Relaxed structures from a DFT study of interstitial H near the interface of SiO2 on Si(001) under 1.5% biaxial compression

They can include metastable forms and reference structures, such as a clean host or a free molecule. Learned potentials proposed many of the starting structures, and made any amorphous part.

A periodic cell (H13O138Si266, charge +1), relaxed in HSE06:
417
Lattice="10.7253 10.7253 0 -10.7253 10.7253 0 0.5164 0.1638 30.357" pbc="T T T"
O -7.948 8.063 0.149
O 2.787 8.067 0.157
O -2.52 2.668 0.255
O -2.539 13.393 0.256
Si 1.64 6.985 0.622
Si -6.835 9.176 0.629
Si 3.9 9.179 0.637
Si -6.364 14.764 0.635
Si 4.364 14.766 0.623
Si 1.63 17.707 0.612
Si 1.277 1.277 0.735
Si 1.276 12.021 0.735
Si -1.405 3.728 0.833
Si -3.384 7.25 0.804
Si -1.717 8.96 0.788
Si -3.579 12.242 0.798
Si 7.157 12.251 0.802
Si -1.427 14.458 0.831
Si -3.388 17.98 0.813
Si -1.719 19.687 0.789
Si 2.794 5.322 1.87
Si 2.788 16.042 1.859
Si -2.506 5.431 2.009
Si -5.229 8.084 1.978
Si 0.103 8.084 2.005
Si 5.498 8.089 1.992
Si -7.925 10.756 1.993
Si 2.803 10.768 1.987
Si -2.519 16.157 2.017
Si 0.099 18.804 2.004
Si -5.134 13.435 2.086
Si 5.601 13.449 2.082
Si 0.059 2.587 2.208
Si -2.537 10.677 2.151
Si 8.192 10.68 2.154
Si 0.046 13.319 2.205
Si -6.567 6.651 3.292
Si 4.161 6.655 3.304
Si 1.486 4.029 3.364
Si -3.834 4.097 3.437
Si -1.141 6.689 3.425
Si -9.279 9.423 3.382
Si 1.452 9.432 3.378
Si -6.56 12.082 3.374
Si 4.172 12.092 3.368
Si -3.846 14.818 3.439
Si 1.48 14.755 3.359
Si -1.146 17.413 3.426
Si -3.987 9.416 3.458
Si 6.743 9.423 3.465
Si -1.229 11.981 3.566
Si 9.503 11.98 3.57
Si -7.908 8.024 4.685
Si -2.563 8.041 4.746
Si 2.816 8.03 4.688
Si 2.82 13.422 4.747
Si -2.551 2.698 4.819
Si -5.243 5.388 4.769
Si 0.176 5.35 4.794
Si -5.274 10.764 4.826
Si 5.451 10.771 4.826
Si -7.905 13.419 4.753
Si -2.558 13.422 4.818
Si -5.246 16.111 4.776
Si 0.173 16.075 4.794
Si -2.562 18.767 4.75
Si -10.566 10.68 4.872
Si 0.158 10.684 4.867
Si -3.894 6.718 6.147
Si 1.507 6.716 6.132
Si -6.611 9.367 6.127
Si 4.115 9.372 6.128
Si -6.571 14.757 6.143
Si 4.156 14.759 6.137
Si -3.893 17.443 6.15
Si 1.507 17.439 6.132
Si -1.179 4.014 6.165
Si -1.231 9.352 6.172
Si -9.235 12.078 6.162
Si -3.91 12.095 6.18
Si 1.491 12.081 6.158
Si 6.818 12.099 6.181
Si -1.182 14.738 6.163
Si -1.231 20.077 6.177
Si 0.142 2.673 7.546
Si -2.545 5.357 7.507
Si 2.827 5.376 7.526
Si 0.134 8.02 7.515
Si -5.245 8.06 7.515
Si 5.479 8.061 7.515
Si -7.922 10.714 7.523
Si -2.557 10.732 7.529
Si 2.801 10.716 7.523
Si 8.169 10.734 7.53
Si -5.241 13.43 7.539
Si 0.141 13.397 7.544
Si 5.484 13.434 7.537
Si -2.545 16.081 7.508
Si 2.829 16.101 7.524
Si 0.136 18.745 7.516
Si 1.489 4.021 8.893
Si -1.198 6.68 8.883
Si 4.161 6.716 8.913
Si -3.915 9.405 8.895
Si 1.452 9.378 8.891
Si 6.811 9.406 8.895
Si -6.584 12.073 8.876
Si -1.216 12.062 8.918
Si 4.141 12.076 8.873
Si 9.51 12.064 8.92
Si 1.49 14.745 8.89
Si -3.879 14.754 8.903
Si 6.847 14.757 8.903
Si -1.196 17.404 8.883
Si 4.162 17.441 8.913
Si 1.454 20.102 8.893
Si -2.562 8.027 10.219
Si -2.559 18.752 10.215
Si 0.14 5.34 10.261
Si 2.797 8.056 10.28
Si 0.125 10.709 10.28
Si -5.257 10.764 10.261
Si 5.469 10.768 10.259
Si -7.896 13.409 10.27
Si -2.559 13.409 10.299
Si 2.83 13.41 10.269
Si 8.167 13.412 10.3
Si -5.211 16.094 10.276
Si 0.143 16.065 10.26
Si 5.516 16.097 10.278
Si 2.8 18.781 10.281
Si 0.128 21.437 10.28
Si -3.864 6.711 11.645
Si 1.48 6.664 11.64
Si -6.596 9.439 11.636
Si -1.251 9.351 11.606
Si 4.128 9.442 11.631
Si 9.478 9.352 11.601
Si -9.231 12.058 11.628
Si 1.491 12.057 11.623
Si -6.544 14.747 11.649
Si 4.183 14.748 11.647
Si -3.863 17.434 11.638
Si 1.484 17.388 11.639
Si -1.19 4.024 11.66
Si -3.953 12.099 11.67
Si 6.773 12.102 11.669
Si -1.188 14.746 11.655
Si -5.229 8.093 12.947
Si 5.499 8.094 12.937
Si -2.639 10.668 12.949
Si 8.092 10.672 12.942
Si 0.169 2.663 12.993
Si -2.529 5.367 13.04
Si 2.867 5.358 13.029
Si 0.06 7.963 12.956
Si 0.166 13.385 12.991
Si -2.528 16.09 13.032
Si 2.871 16.084 13.03
Si 0.066 18.691 12.951
Si -7.917 10.76 13.065
Si 2.807 10.76 13.061
Si -5.256 13.452 13.118
Si 5.471 13.457 13.118
Si -1.274 12.012 14.216
Si 9.456 12.012 14.216
Si 4.222 6.785 14.342
Si 1.406 9.301 14.251
Si 1.413 20.021 14.255
Si 1.544 3.979 14.379
Si -3.948 9.373 14.411
Si 6.781 9.373 14.397
Si 1.545 14.699 14.37
Si 4.224 17.505 14.353
Si -1.219 6.689 14.464
Si -6.596 12.1 14.521
Si 4.124 12.106 14.512
Si -3.86 14.819 14.465
Si 6.86 14.825 14.474
Si -1.214 17.411 14.451
Si -0.001 10.587 15.549
Si 10.733 10.588 15.547
Si 0.206 5.314 15.728
Si 2.771 8.062 15.655
Si -2.489 13.356 15.677
Si 8.24 13.357 15.673
Si 0.21 16.038 15.713
Si 2.776 18.787 15.664
Si -5.029 5.673 15.816
Si 5.695 5.67 15.796
Si -2.598 8.054 15.814
Si 8.144 8.063 15.797
Si -5.241 10.728 15.842
Si 5.491 10.735 15.819
Si 2.997 2.904 15.924
Si 2.994 13.631 15.923
O -9.656 11.596 16.281
O 1.057 11.597 16.284
Si -0.788 3.605 16.931
Si -0.789 14.342 16.925
Si 4.169 4.549 17.024
Si 1.763 6.474 17.028
Si 3.915 9.51 17.049
Si 4.165 15.271 17.032
Si 1.759 17.195 17.023
Si -6.808 9.492 17.079
Si -1.458 9.6 17.077
Si 9.275 9.604 17.077
Si -3.589 11.863 17.094
Si 7.138 11.862 17.081
Si 0.803 1.988 17.422
O 2.318 2.577 17.442
Si 6.81 7.02 17.428
Si 0.795 12.718 17.423
O 2.312 13.301 17.438
Si -3.92 7.014 17.46
O 2.981 5.536 17.579
O -2.507 10.745 17.61
O 8.212 10.739 17.603
O 2.971 16.255 17.577
H -7.723 10.43 17.781
H 3.013 10.438 17.782
H -1.209 3.994 18.285
O -5.782 14.708 18.341
O 4.926 14.688 18.344
H -1.209 14.756 18.272
O 1.063 17.827 18.348
O 1.094 7.119 18.363
O -0.887 8.86 18.426
O -4.088 12.684 18.417
O 6.618 12.664 18.4
O -0.893 19.592 18.432
Si 5.268 8.41 18.544
Si -5.464 8.397 18.598
O 0.275 1.22 18.747
O 0.256 11.955 18.744
O -1.278 6.3 19.147
Si -0.246 7.551 19.131
Si -4.521 14.073 19.098
Si 6.19 14.053 19.097
O -3.28 4.354 19.165
O -3.27 15.108 19.189
O -1.299 17.067 19.233
Si -0.235 18.298 19.151
Si -2.855 5.918 19.344
Si -2.871 16.677 19.328
O 5.868 9.641 19.474
O -4.861 9.673 19.468
O -6.07 7.382 19.749
O 4.619 7.372 19.693
Si 0.004 1.232 20.329
Si -0.029 11.95 20.325
O 0.191 7.965 20.634
O 5.712 13.744 20.592
O -5.003 13.809 20.605
O 0.245 18.73 20.63
O -1.607 11.877 20.722
O 9.157 11.887 20.741
O 0.617 2.607 20.885
O -3.099 6.253 20.931
Si -5.225 10.242 20.941
O -10.004 10.641 20.949
O 0.666 10.607 20.916
O 0.578 13.307 20.911
O -3.224 17.039 20.922
Si 5.554 10.216 20.953
O 4.521 11.441 21.034
O -6.231 11.508 20.962
O 3.181 3.017 21.33
Si 4.383 7.54 21.259
O 3.151 13.633 21.302
Si -6.27 7.524 21.353
Si -6.113 13.032 21.466
Si 4.606 13.001 21.487
Si 0.028 9.272 21.565
O -3.868 10.748 21.634
O 6.916 10.696 21.63
Si 0.099 20.016 21.588
O 2.908 7.108 21.711
O 2.947 17.833 21.728
O 4.876 8.968 21.779
O -5.956 9.06 21.764
O -1.559 9.498 21.799
O 9.232 9.509 21.815
O 1.457 15.602 21.758
Si 1.682 3.245 21.888
O 1.434 4.864 21.911
Si -2.299 10.934 21.851
Si 8.477 10.934 21.869
Si 1.675 13.989 21.861
O 5.295 6.392 22.157
O -5.288 6.576 22.204
Si -3.789 6.023 22.382
Si -3.779 16.694 22.38
Si 2.263 16.69 22.631
H 4.612 5.851 22.746
Si 2.206 6.021 22.686
O -3.819 4.466 22.834
O -3.827 15.158 22.84
O 0.774 9.044 22.969
O -5.593 13.167 23.001
O 5.141 13.172 23.005
O 0.821 19.776 23
O 1.44 2.571 23.327
O -2.079 11.57 23.313
O 8.662 11.573 23.33
O 1.411 13.404 23.339
O 3.519 5.318 23.425
O 3.408 15.855 23.403
O -3.07 6.851 23.577
O -3.255 17.585 23.603
Si -4.585 14.105 23.841
Si 6.136 14.158 23.822
O 1.343 17.345 23.777
O 1.362 6.684 23.857
H 1.823 2.938 24.126
H 1.859 13.784 24.099
Si 0.621 18.72 24.2
Si 0.651 8.092 24.256
O -0.934 18.383 24.364
O -0.865 7.764 24.588
O -3.566 13.214 24.682
O 7.165 13.25 24.657
Si -2.716 11.838 24.762
Si 7.997 11.878 24.761
O -5.431 14.997 24.899
O 5.297 15.002 24.914
Si 3.865 15.731 24.937
Si -2.314 17.835 24.926
Si 3.884 5.023 25.012
Si -2.276 7.11 24.959
O -3.675 10.607 25.204
O 7.034 10.643 25.207
O 1.375 8.768 25.498
O 2.683 4.105 25.56
O 2.72 14.805 25.616
O 3.981 17.178 25.618
O 1.18 19.322 25.563
O 4.015 6.445 25.713
O -2.13 16.441 25.731
O -2.07 5.708 25.752
O -1.507 12.059 25.797
O 9.198 12.08 25.814
O 7.797 8.219 25.921
O -2.983 8.168 25.956
O -5.468 8.744 26.061
O 5.298 8.733 26.074
Si -3.994 9.396 26.236
Si 6.761 9.424 26.236
H -7.986 10.482 26.185
H 2.873 10.591 26.368
O 0.733 2.623 26.461
O 0.741 13.338 26.487
Si -6.333 7.543 26.736
Si -8.709 9.331 26.734
Si 4.431 7.572 26.807
Si 2.102 9.418 26.785
Si 2 3.499 26.916
Si -0.754 12.899 26.945
Si 2.022 14.202 26.939
Si -0.758 2.18 26.957
O -1.576 14.268 27.22
Si -1.89 15.856 27.23
O -1.558 3.551 27.269
Si -1.892 5.137 27.257
O 3.061 18.958 27.329
O 3.1 8.269 27.378
O -7.636 13.283 27.626
O -3.876 10.007 27.735
O 6.884 10.004 27.743
O 3.079 13.236 27.673
O 5.2 14.819 27.729
O -5.523 14.856 27.728
O 1.627 4.726 27.877
O -5.494 6.76 27.88
O 5.273 6.792 27.944
O 0.998 9.842 27.874
O 1.646 15.417 27.922
O -0.656 16.669 27.912
O 1.002 20.557 27.88
O -0.681 5.959 27.975
O -3.254 5.372 28.074
O 5.357 12.129 28.053
O -5.378 12.156 28.054
O -3.231 16.095 28.083
O -0.627 11.917 28.224
O 10.125 11.918 28.226
Si -6.205 13.506 28.335
Si 4.524 13.476 28.343
Si -4.791 16.127 28.449
Si 5.905 16.116 28.417
Si -4.641 10.928 28.824
Si 6.107 10.92 28.832
Si 0.574 5.455 28.87
Si 0.074 10.633 28.932
Si 10.803 10.62 28.934
Si 0.572 16.174 28.857
O 1.365 6.632 29.629
O -0.996 9.597 29.566
O 9.72 9.594 29.563
O -5.713 10.022 29.624
O 5.042 10.002 29.628
O 1.341 17.361 29.624
H -3.14 7.17 29.729
H -3.146 17.904 29.737
O -3.602 11.597 29.848
O 0.014 4.379 29.922
O 7.138 11.599 29.853
O -6.368 13.793 29.915
O 4.388 13.76 29.928
O -0.037 15.125 29.909
O 5.696 16.003 30.024
H 2.327 2.394 30.119
H 2.328 13.157 30.139
O -4.995 15.987 30.05
O -9.801 11.086 30.22
O 0.933 11.11 30.204

A periodic cell (H13O138Si266, net moment 1 μB), relaxed in HSE06:
417
Lattice="10.7253 10.7253 0 -10.7253 10.7253 0 0.5164 0.1638 30.357" pbc="T T T"
O -7.939 8.058 0.165
O 2.782 8.058 0.168
O -2.531 2.662 0.263
O -2.53 13.387 0.262
Si 1.634 6.976 0.625
Si -6.826 9.172 0.637
Si 3.895 9.171 0.642
Si -6.356 14.756 0.629
Si 4.367 14.757 0.621
Si 1.639 17.7 0.622
Si 1.278 1.284 0.725
Si 1.274 12.006 0.731
Si -1.418 3.725 0.838
Si -3.386 7.246 0.813
Si -1.717 8.954 0.796
Si -3.574 12.237 0.799
Si 7.151 12.242 0.81
Si -1.417 14.449 0.84
Si -3.383 17.976 0.809
Si -1.712 19.685 0.788
Si 2.794 5.309 1.865
Si 2.795 16.034 1.864
Si -2.514 5.426 2.019
Si -5.227 8.08 1.991
Si 0.102 8.076 2.013
Si 5.499 8.081 1.99
Si -7.926 10.759 1.987
Si 2.797 10.758 1.993
Si -2.514 16.153 2.015
Si 0.104 18.802 2.007
Si -5.126 13.435 2.088
Si 5.596 13.441 2.089
Si 0.05 2.578 2.207
Si -2.536 10.672 2.157
Si 8.193 10.673 2.157
Si 0.05 13.304 2.211
Si -6.566 6.645 3.299
Si 4.16 6.646 3.299
Si 1.482 4.02 3.359
Si -3.841 4.091 3.444
Si -1.144 6.683 3.43
Si -9.275 9.425 3.38
Si 1.449 9.424 3.385
Si -6.558 12.083 3.371
Si 4.167 12.085 3.372
Si 1.483 14.747 3.361
Si -3.839 14.816 3.441
Si -1.144 17.41 3.427
Si -3.985 9.414 3.466
Si 6.741 9.415 3.465
Si -1.228 11.974 3.574
Si 9.499 11.975 3.574
Si -7.908 8.023 4.685
Si 2.818 8.022 4.687
Si -2.555 2.693 4.822
Si 0.176 5.343 4.794
Si -5.245 5.383 4.777
Si -2.563 8.038 4.752
Si -5.276 10.764 4.827
Si 5.451 10.765 4.826
Si -7.905 13.416 4.751
Si -2.554 13.419 4.822
Si 2.82 13.417 4.752
Si -5.244 16.107 4.775
Si 0.175 16.071 4.793
Si -2.562 18.763 4.751
Si -10.565 10.677 4.872
Si 0.158 10.677 4.874
Si 1.507 6.71 6.132
Si -6.611 9.365 6.128
Si 4.115 9.366 6.128
Si -6.571 14.754 6.141
Si 4.154 14.754 6.142
Si -3.894 17.439 6.15
Si 1.507 17.437 6.131
Si -1.18 4.01 6.166
Si -3.894 6.715 6.151
Si -1.232 9.348 6.178
Si -9.235 12.076 6.162
Si -3.911 12.094 6.181
Si 1.49 12.077 6.163
Si 6.815 12.093 6.182
Si -1.18 14.736 6.165
Si -1.231 20.074 6.176
Si 0.142 2.669 7.547
Si -2.545 5.354 7.509
Si 2.828 5.373 7.526
Si 0.135 8.016 7.516
Si -5.246 8.059 7.516
Si 5.48 8.059 7.516
Si -7.923 10.712 7.524
Si -2.558 10.731 7.53
Si 2.802 10.712 7.524
Si 8.168 10.731 7.53
Si -5.242 13.43 7.539
Si 0.142 13.396 7.547
Si 5.483 13.43 7.539
Si -2.545 16.079 7.509
Si 2.827 16.1 7.526
Si 0.136 18.742 7.516
Si 1.488 4.019 8.893
Si -1.197 6.677 8.884
Si 4.161 6.714 8.913
Si -3.916 9.404 8.896
Si 1.452 9.375 8.892
Si 6.811 9.404 8.896
Si -6.585 12.072 8.875
Si -1.217 12.062 8.92
Si 4.14 12.072 8.875
Si 9.509 12.062 8.92
Si 1.489 14.745 8.893
Si -3.879 14.754 8.903
Si 6.846 14.754 8.904
Si -1.197 17.403 8.883
Si 4.161 17.439 8.914
Si 1.452 20.101 8.893
Si -2.561 8.026 10.216
Si -2.559 18.752 10.217
Si 0.141 5.338 10.261
Si 2.798 8.055 10.281
Si 0.126 10.71 10.279
Si -5.257 10.766 10.261
Si 5.469 10.766 10.261
Si -7.896 13.408 10.269
Si -2.56 13.41 10.3
Si 2.829 13.41 10.27
Si 8.166 13.41 10.3
Si -5.21 16.095 10.277
Si 0.142 16.065 10.261
Si 5.515 16.095 10.277
Si 2.798 18.781 10.281
Si 0.126 21.434 10.28
Si -3.865 6.71 11.641
Si 1.481 6.663 11.639
Si -6.598 9.441 11.632
Si -1.252 9.352 11.602
Si 4.128 9.44 11.631
Si 9.475 9.352 11.604
Si -9.234 12.057 11.626
Si 1.491 12.059 11.625
Si -6.543 14.745 11.646
Si 4.182 14.747 11.648
Si -3.863 17.435 11.641
Si 1.483 17.389 11.64
Si -1.192 4.023 11.657
Si -3.954 12.1 11.67
Si 6.772 12.101 11.67
Si -1.191 14.748 11.656
Si -5.227 8.095 12.94
Si 5.499 8.095 12.939
Si -2.637 10.67 12.945
Si 8.088 10.671 12.946
Si 0.165 2.662 12.991
Si -2.53 5.367 13.037
Si 2.869 5.357 13.026
Si 0.059 7.964 12.951
Si 0.166 13.389 12.991
Si -2.528 16.092 13.035
Si 2.87 16.085 13.029
Si 0.064 18.691 12.953
Si -7.918 10.761 13.062
Si 2.808 10.761 13.06
Si -5.256 13.455 13.119
Si 5.471 13.456 13.12
Si 1.408 9.299 14.246
Si -1.274 12.015 14.214
Si 9.451 12.015 14.217
Si 4.226 6.78 14.341
Si 4.226 17.51 14.346
Si 1.411 20.025 14.253
Si 1.541 3.979 14.371
Si -3.947 9.374 14.404
Si 6.777 9.375 14.403
Si 1.542 14.706 14.372
Si -1.222 6.692 14.458
Si -6.6 12.102 14.516
Si 4.127 12.102 14.514
Si -3.865 14.825 14.469
Si 6.859 14.827 14.472
Si -1.217 17.415 14.456
Si 0.004 10.589 15.542
Si 10.728 10.588 15.547
Si 2.775 8.061 15.645
Si 0.206 5.319 15.716
Si -2.49 13.358 15.674
Si 8.233 13.359 15.677
Si 0.207 16.044 15.721
Si 2.779 18.791 15.657
Si -5.024 5.686 15.809
Si 5.699 5.678 15.804
Si -2.598 8.059 15.809
Si 8.13 8.057 15.801
Si -5.242 10.729 15.832
Si 5.482 10.729 15.833
Si 2.991 2.906 15.919
Si 2.995 13.633 15.915
O 1.06 0.869 16.287
O 1.066 11.596 16.274
Si -0.788 3.615 16.92
Si -0.785 14.335 16.921
Si 4.167 4.549 17.018
Si 1.763 6.478 17.016
Si 4.169 15.276 17.016
Si 1.765 17.203 17.024
Si -6.808 9.5 17.072
Si 3.913 9.49 17.06
Si -1.455 9.606 17.069
Si 9.268 9.601 17.069
Si -3.593 11.863 17.086
Si 7.133 11.863 17.091
Si 0.794 1.995 17.422
O 2.311 2.58 17.433
Si 6.811 7.018 17.445
Si 0.801 12.715 17.415
O 2.316 13.302 17.429
Si -3.922 7.029 17.46
O 2.975 5.534 17.563
O -2.508 10.747 17.596
O 8.216 10.743 17.597
O 2.976 16.256 17.567
H -7.728 10.442 17.76
H 2.997 10.426 17.763
H -1.195 4.015 18.273
O 1.091 7.133 18.339
O -5.792 14.69 18.323
H -1.197 14.728 18.276
O 4.942 14.688 18.315
O 1.093 17.855 18.349
O -0.883 8.872 18.415
O -4.106 12.669 18.405
O 6.631 12.673 18.413
O -0.887 19.589 18.414
Si -5.469 8.411 18.599
Si 5.264 8.399 18.574
O 0.244 1.249 18.745
O 0.257 11.957 18.734
O -3.258 4.374 19.122
O -1.271 6.324 19.148
Si -0.232 7.57 19.129
Si -4.528 14.067 19.088
Si 6.209 14.077 19.085
O -3.268 15.087 19.129
O -1.273 17.036 19.136
Si -0.238 18.286 19.13
Si -2.844 5.935 19.34
Si -2.846 16.648 19.331
O 5.856 9.687 19.427
O -4.86 9.681 19.465
O -6.085 7.396 19.743
O 4.673 7.372 19.722
Si -0.034 1.245 20.331
Si -0.01 11.974 20.322
O 0.218 7.997 20.617
O -5.006 13.803 20.589
O 5.733 13.835 20.59
O 0.194 18.711 20.625
O -1.585 11.907 20.733
O 9.115 11.902 20.734
O 0.583 2.603 20.906
O -3.102 6.247 20.927
Si -5.207 10.253 20.945
Si 5.485 10.273 20.895
O -10.063 10.627 20.91
O 0.692 10.639 20.918
O 4.503 11.547 20.919
O 0.606 13.343 20.871
O -3.102 16.969 20.915
O -6.217 11.507 20.972
O 3.153 2.977 21.277
Si 4.454 7.537 21.323
O 3.166 13.743 21.276
Si -6.271 7.532 21.352
Si 4.607 13.073 21.448
Si -6.125 13.046 21.462
Si 0.059 9.295 21.56
O 6.849 10.742 21.595
O -3.843 10.753 21.619
Si 0.027 20.014 21.56
O 2.952 7.101 21.697
O 4.717 9.091 21.692
O 2.94 17.87 21.736
O 1.437 4.897 21.797
O -5.919 9.056 21.769
O -1.534 9.516 21.774
O 9.159 9.509 21.768
Si -2.277 10.948 21.85
Si 8.412 10.939 21.843
Si 1.679 14.041 21.837
O 1.429 15.651 21.764
Si 1.676 3.286 21.86
O -5.304 6.55 22.181
O 5.455 6.629 22.198
Si -3.798 6.017 22.377
Si -3.784 16.757 22.373
Si 2.267 5.99 22.64
Si 2.236 16.737 22.64
O -3.811 4.465 22.844
O -3.841 15.203 22.829
O 0.784 9.072 22.971
O -5.606 13.195 22.99
O 5.129 13.191 22.978
O 0.746 19.806 22.975
O 1.442 2.665 23.328
O 8.609 11.547 23.319
O -2.066 11.558 23.323
O 1.424 13.421 23.303
O 3.423 5.167 23.413
O 3.375 15.896 23.417
O -3.105 6.859 23.575
O -3.031 17.56 23.561
H 6.092 8.919 23.674
O 1.371 6.674 23.785
Si -4.6 14.16 23.814
Si 6.126 14.157 23.816
O 1.312 17.4 23.775
H 1.877 3.05 24.092
H 1.862 13.795 24.071
Si 0.665 8.057 24.212
Si 0.658 18.801 24.226
O -0.861 7.726 24.526
O -3.573 13.238 24.636
O -0.858 18.511 24.619
O 7.136 13.236 24.661
Si -2.734 11.868 24.751
Si 7.985 11.871 24.763
Si 3.875 5.022 24.945
Si -2.271 7.113 24.937
O -5.429 14.999 24.921
O 5.278 15.006 24.901
Si 3.85 15.74 24.94
Si -2.263 17.84 24.956
O -3.691 10.634 25.211
O 7.044 10.648 25.271
O 1.339 8.723 25.493
O 1.405 19.464 25.469
O 2.722 4.101 25.619
O 4.007 6.46 25.647
O 2.711 14.803 25.615
O -2.089 5.717 25.749
O 3.971 17.174 25.65
O -1.534 12.086 25.804
O 9.217 12.1 25.776
O -2.073 16.438 25.756
O -2.949 8.195 25.932
O 7.722 8.164 25.942
O -5.445 8.729 26.061
O 5.248 8.768 26.135
Si -3.977 9.404 26.226
Si 6.738 9.402 26.26
H 2.851 10.54 26.362
H -7.86 10.578 26.373
O 0.749 2.619 26.484
O 0.738 13.328 26.493
Si -6.314 7.542 26.753
Si 4.397 7.544 26.779
Si -8.622 9.39 26.765
Si 2.074 9.368 26.772
Si -0.749 2.181 26.937
Si 2.024 3.488 26.936
Si 2.017 14.196 26.937
Si -0.761 12.899 26.953
Si -1.884 5.135 27.245
O -1.555 3.549 27.255
O -1.561 14.272 27.268
Si -1.883 15.859 27.254
O -7.625 8.249 27.373
O 3.055 8.213 27.376
O -3.857 9.989 27.738
O 3.083 13.238 27.671
O -7.641 13.251 27.672
O -5.504 14.815 27.741
O 5.218 14.809 27.733
O 6.888 9.977 27.775
O 1.644 4.699 27.923
O -5.47 6.753 27.89
O 5.238 6.755 27.918
O 0.979 9.812 27.87
O 1.641 15.412 27.921
O 0.985 20.532 27.853
O -0.665 5.951 27.957
O -0.664 16.672 27.969
O -3.235 5.362 28.088
O -5.372 12.125 28.057
O 5.359 12.12 28.058
O -3.237 16.101 28.088
O -0.63 11.902 28.223
O 10.106 11.902 28.203
Si -6.195 13.476 28.344
Si 4.53 13.469 28.34
Si -4.801 16.111 28.433
Si 5.924 16.106 28.421
Si -4.623 10.909 28.825
Si 6.103 10.907 28.838
Si 0.575 5.446 28.871
Si 0.071 10.617 28.925
Si 10.807 10.618 28.909
Si 0.581 16.164 28.874
O 1.348 6.63 29.642
O -1.002 9.591 29.576
O 9.735 9.598 29.57
O -5.689 10 29.634
O 5.025 10.005 29.639
O 1.361 17.349 29.636
H -3.143 7.168 29.738
H -3.143 17.898 29.735
O -0.011 4.387 29.93
O -3.591 11.585 29.853
O 7.126 11.587 29.87
O -6.338 13.758 29.931
O 4.387 13.756 29.927
O -0.001 15.108 29.937
O -5.007 15.988 30.042
O 5.708 15.992 30.03
H 2.334 2.435 30.149
H 2.332 13.146 30.144
O -9.771 11.102 30.174
O 0.937 11.097 30.195
